Relaxed point defects in AgYS2 (Pnma)

Each is one defect in a periodic cell, named by the atoms that it adds and removes. Nearby atoms may have rearranged, and its site needn't be the most stable one. Unless it was free, the lattice is the bulk crystal's, which may come from another functional.

P in place of one S atom (Ag16PS31Y16, charge -1), loosely relaxed in r2SCAN:
64
Lattice="0 8.1184 -6.6831 0 -8.1184 -6.6831 -13.4586 0 0" pbc="T T T"
S -3.76 1.01 -12.026
S -7.235 -1.007 -11.949
S -0.526 -1.022 -11.461
S -10.505 1.015 -11.379
Ag -5.754 -3.065 -10.539
Ag -5.752 1.013 -10.544
Y -1.844 -3.046 -10.085
Y -1.831 1.022 -10.033
Y -11.663 -0.984 -9.931
Y -11.666 3.013 -9.929
Ag -7.67 -1.033 -9.507
Ag -7.67 3.058 -9.506
S -2.985 -5.084 -8.697
S -2.984 -1.038 -8.667
S -2.989 3.076 -8.665
S -12.97 -3.074 -8.589
P -12.978 1.015 -8.552
S -12.97 5.106 -8.585
S -6.235 -3.056 -8.097
S -6.235 1.013 -8.105
S -6.238 5.084 -8.096
S -9.714 -5.066 -8.02
S -9.66 -1.035 -8.03
S -9.663 3.07 -8.033
Ag -0.823 -0.788 -7.34
Ag -0.824 2.826 -7.343
Ag -0.982 -5.019 -7.213
Ag -0.987 7.076 -7.215
Y -4.887 -1.02 -6.752
Y -4.887 3.045 -6.75
Y -4.886 -5.087 -6.745
Y -4.887 7.112 -6.75
Y -8.598 -7.097 -6.618
Y -8.587 -3.053 -6.599
Y -8.583 1.02 -6.625
Y -8.588 5.081 -6.598
Ag -12.122 1.029 -6.316
Ag -12.536 -7.1 -6.145
Ag -12.551 -2.906 -6.13
Ag -12.567 4.948 -6.12
S -7.231 -5.08 -5.264
S -3.775 -3.05 -5.344
S -7.234 -1.016 -5.26
S -3.773 1.012 -5.345
S -7.231 3.047 -5.26
S -3.771 5.076 -5.348
S -0.524 -5.064 -4.778
S -0.533 -1.029 -4.775
S -0.532 3.061 -4.776
S -10.512 -3.043 -4.68
S -10.514 5.07 -4.682
S -10.416 1.013 -4.595
Ag -5.761 -3.022 -3.854
Ag -5.774 1.016 -3.866
Y -1.843 -3.04 -3.403
Y -1.822 1.02 -3.429
Y -11.654 -1.025 -3.282
Y -11.654 3.053 -3.284
Ag -7.717 -1.011 -2.817
Ag -7.718 3.048 -2.819
S -2.986 -0.996 -2.021
S -12.968 1.015 -1.913
S -6.246 1.015 -1.424
S -9.711 -1.016 -1.332

P in place of one S atom (Ag16PS31Y16, charge +1, atomic moments summing to 1.4 μB), loosely relaxed in r2SCAN:
64
Lattice="0 8.1184 -6.6831 0 -8.1184 -6.6831 -13.4586 0 0" pbc="T T T"
S -3.811 1.016 -12.053
S -7.23 -1.019 -11.942
S -0.48 -0.987 -11.426
S -10.515 1.005 -11.333
Ag -5.766 -3.047 -10.575
Ag -5.801 1.016 -10.555
Y -1.924 1.006 -10.182
Y -1.865 -3.038 -10.099
Y -11.588 -1.076 -9.981
Y -11.588 3.106 -10.012
Ag -7.708 -1.033 -9.493
Ag -7.721 3.049 -9.497
S -2.945 -5.068 -8.691
S -2.934 -0.999 -8.664
S -2.931 3.023 -8.678
S -12.984 -3.061 -8.602
S -12.991 5.078 -8.593
P -12.934 1.068 -8.422
S -6.241 -3.03 -8.126
S -6.239 1.013 -8.106
S -6.236 5.057 -8.122
S -9.695 -5.069 -8.003
S -9.712 -0.999 -8.021
S -9.721 3.041 -8.021
Ag -0.819 -0.757 -7.355
Ag -0.913 2.822 -7.285
Ag -0.938 -5.045 -7.203
Ag -0.933 7.078 -7.196
Y -4.907 -5.058 -6.786
Y -4.904 7.084 -6.774
Y -4.895 -1.016 -6.745
Y -4.905 3.038 -6.744
Y -8.574 -7.1 -6.605
Y -8.568 -3.034 -6.622
Y -8.569 1.022 -6.615
Y -8.57 5.073 -6.623
Ag -12.477 -7.087 -6.167
Ag -12.527 -2.944 -6.163
Ag -12.511 5.016 -6.159
Ag -12.448 1.038 -6.054
S -3.764 -3.055 -5.363
S -3.755 1.014 -5.359
S -3.757 5.072 -5.361
S -7.228 -5.066 -5.258
S -7.23 -1.01 -5.257
S -7.234 3.048 -5.253
S -0.495 -5.094 -4.753
S -0.513 -1.027 -4.793
S -0.479 3.048 -4.785
S -10.508 -2.992 -4.699
S -10.509 5.035 -4.684
S -10.461 1.011 -4.622
Ag -5.768 -3.048 -3.887
Ag -5.769 1.009 -3.888
Y -1.858 -3.037 -3.434
Y -1.861 1.006 -3.406
Y -11.63 -1.016 -3.24
Y -11.609 3.032 -3.227
Ag -7.693 -1.027 -2.806
Ag -7.687 3.036 -2.798
S -2.945 -1.021 -1.994
S -12.986 1.012 -1.909
S -6.24 1.011 -1.434
S -9.697 -1.012 -1.327

P in place of one S atom (Ag16PS31Y16, charge +3), loosely relaxed in r2SCAN:
64
Lattice="0 8.1184 -6.6831 0 -8.1184 -6.6831 -13.4586 0 0" pbc="T T T"
S -3.859 0.937 -12.151
S -7.224 -1.064 -11.987
S -10.432 0.759 -11.446
S -0.423 -0.963 -11.241
Y -11.362 3.087 -10.733
Ag -5.75 -3.064 -10.636
Ag -5.697 0.751 -10.522
Y -2.072 1.03 -10.306
Y -1.897 -3.072 -10.018
Y -11.441 -1.289 -10.03
Ag -7.766 -1.102 -9.559
Ag -7.381 2.942 -9.507
S -2.918 -0.928 -8.671
S -2.953 2.97 -8.699
S -2.9 -5.093 -8.59
S -12.954 -3.072 -8.605
S -12.784 4.656 -8.466
S -6.184 -3.024 -8.192
P -11.993 2.65 -8.186
S -9.843 3.02 -8.175
S -6.333 4.987 -8.186
S -6.315 1.001 -8.126
S -9.709 -5.076 -7.98
S -9.717 -0.986 -8.037
Ag -0.72 -5.03 -7.246
Y -4.949 6.998 -6.868
Y -4.923 -5.058 -6.797
Y -4.902 -1.026 -6.761
Ag -1.407 -0.812 -6.818
Y -4.956 3.031 -6.77
Ag -1.479 7.129 -6.753
Y -8.492 -7.101 -6.683
Y -8.492 -3.049 -6.713
Ag -1.687 2.353 -6.714
Y -8.608 0.965 -6.551
Y -8.599 5.094 -6.607
Ag -12.432 -2.495 -6.287
Ag -12.448 -7.47 -6.211
Ag -12.464 1.455 -6.108
Ag -12.732 5.317 -6.059
S -3.728 -3.059 -5.365
S -3.754 1.016 -5.356
S -3.734 5.043 -5.391
S -7.253 -5.067 -5.298
S -7.207 -1.009 -5.287
S -7.285 3.034 -5.285
S -0.478 -5.178 -4.771
S -10.408 -2.753 -4.843
S -10.572 4.872 -4.786
S -0.519 3.062 -4.664
S -0.431 -1.049 -4.641
S -10.501 0.988 -4.635
Ag -5.847 1.068 -3.969
Ag -5.732 -2.951 -3.924
Y -1.821 -3.149 -3.448
Y -1.872 1.005 -3.332
Y -11.552 -1.005 -3.201
Y -11.641 2.944 -3.157
Ag -7.705 -0.976 -2.84
Ag -7.729 3.066 -2.816
S -2.913 -1.13 -2.004
S -12.99 0.943 -1.882
S -6.192 0.989 -1.501
S -9.674 -1.023 -1.324

P in place of one S atom (Ag16PS31Y16, atomic moments summing to 0.7 μB), loosely relaxed in r2SCAN:
64
Lattice="0 8.1184 -6.6831 0 -8.1184 -6.6831 -13.4586 0 0" pbc="T T T"
S -3.796 1.017 -12.024
S -7.236 -1.014 -11.942
S -0.516 -1.002 -11.444
S -10.496 1.013 -11.366
Ag -5.77 -3.049 -10.56
Ag -5.8 1.019 -10.547
Y -1.847 -3.046 -10.079
Y -1.884 1.012 -10.13
Y -11.623 -1.054 -10.004
Y -11.619 3.081 -10
Ag -7.712 -1.032 -9.499
Ag -7.711 3.054 -9.503
S -2.965 -5.075 -8.676
S -12.965 -3.069 -8.601
S -2.938 -1.004 -8.646
S -2.934 3.036 -8.646
S -12.965 5.1 -8.603
P -12.865 1.016 -8.488
S -6.239 -3.035 -8.115
S -6.23 1.015 -8.1
S -6.234 5.069 -8.113
S -9.707 -5.065 -8.021
S -9.711 -0.998 -8.031
S -9.707 3.041 -8.031
Ag -0.854 -0.664 -7.312
Ag -0.852 2.704 -7.314
Ag -0.937 -5.023 -7.212
Ag -0.937 7.063 -7.217
Y -4.902 -5.061 -6.761
Y -4.896 7.088 -6.756
Y -4.889 -1.023 -6.741
Y -4.889 3.05 -6.743
Y -8.585 -7.098 -6.621
Y -8.582 -3.037 -6.625
Y -8.569 1.021 -6.617
Y -8.577 5.074 -6.623
Ag -12.548 -2.905 -6.156
Ag -12.55 4.952 -6.158
Ag -12.508 -7.095 -6.148
Ag -12.313 1.039 -6.136
S -7.237 -5.067 -5.262
S -3.763 -3.053 -5.342
S -7.231 -1.015 -5.261
S -3.768 1.013 -5.347
S -7.228 3.049 -5.259
S -3.761 5.076 -5.34
S -0.513 -5.09 -4.756
S -0.536 -1.032 -4.78
S -0.534 3.065 -4.779
S -10.508 -3 -4.706
S -10.509 5.028 -4.707
S -10.425 1.015 -4.607
Ag -5.77 -3.037 -3.875
Ag -5.777 1.013 -3.876
Y -1.846 -3.04 -3.401
Y -1.842 1.018 -3.407
Y -11.647 -1.013 -3.263
Y -11.648 3.043 -3.261
Ag -7.709 -1.017 -2.817
Ag -7.705 3.04 -2.814
S -2.966 -1.01 -1.996
S -12.975 1.015 -1.909
S -6.232 1.013 -1.424
S -9.705 -1.016 -1.335

P in place of one S atom (Ag16PS31Y16, charge +2, atomic moments summing to 0.7 μB), relaxed in r2SCAN:
64
Lattice="0 8.1184 -6.6831 0 -8.1184 -6.6831 -13.4586 0 0" pbc="T T T"
S -3.761 0.999 -12.109
S -7.218 -1.023 -11.981
S -0.357 -0.975 -11.352
S -10.454 0.937 -11.421
Ag -5.732 -3.008 -10.604
Ag -5.763 0.992 -10.614
Y -1.868 1.069 -10.271
Y -11.414 3.078 -10.234
Y -1.85 -3.048 -10.073
Y -11.39 -1.181 -10.085
Ag -7.684 -1 -9.532
Ag -7.615 3.038 -9.519
S -3.109 2.962 -8.788
S -2.849 -0.927 -8.661
S -2.898 -5.053 -8.627
S -12.915 -2.946 -8.626
S -13.123 4.155 -8.296
S -6.178 -3.007 -8.152
P -13.2 2.018 -8.244
S -6.217 5.082 -8.166
S -6.188 1.012 -8.142
S -9.663 3.043 -8.131
S -9.676 -5.044 -8.008
S -9.676 -0.995 -8.039
Ag -0.791 -4.856 -7.278
Ag -1.829 1.744 -6.952
Ag -1.341 7.184 -6.867
Y -4.868 -5.052 -6.782
Ag -1.304 -1.17 -6.806
Y -4.862 -0.997 -6.78
Y -4.925 3.084 -6.757
Y -4.905 7.084 -6.802
Y -8.495 -7.074 -6.662
Y -8.49 -3.028 -6.662
Y -8.525 1.048 -6.702
Y -8.547 5.061 -6.695
Ag -12.279 -2.694 -6.286
Ag -12.545 -7.074 -6.136
Ag -12.691 1.029 -6.073
Ag -12.727 5.003 -5.98
S -3.704 -3.022 -5.368
S -3.725 5.089 -5.376
S -7.185 -5.054 -5.281
S -7.183 -0.971 -5.288
S -3.717 1.05 -5.322
S -7.234 3.059 -5.277
S -0.436 -5.047 -4.835
S -10.523 1.148 -4.814
S -10.489 4.962 -4.787
S -10.4 -2.901 -4.699
S -0.536 3.069 -4.653
S -0.35 -1.095 -4.565
Ag -5.908 1.086 -3.972
Ag -5.739 -3.026 -3.935
Y -1.857 -3.139 -3.405
Y -11.387 -0.798 -3.349
Y -1.776 1.041 -3.308
Y -11.654 3.066 -3.215
Ag -7.684 -1.023 -2.838
Ag -7.696 3.133 -2.817
S -2.901 -1.072 -2.006
S -12.874 0.983 -1.896
S -6.179 1.028 -1.481
S -9.669 -0.999 -1.336
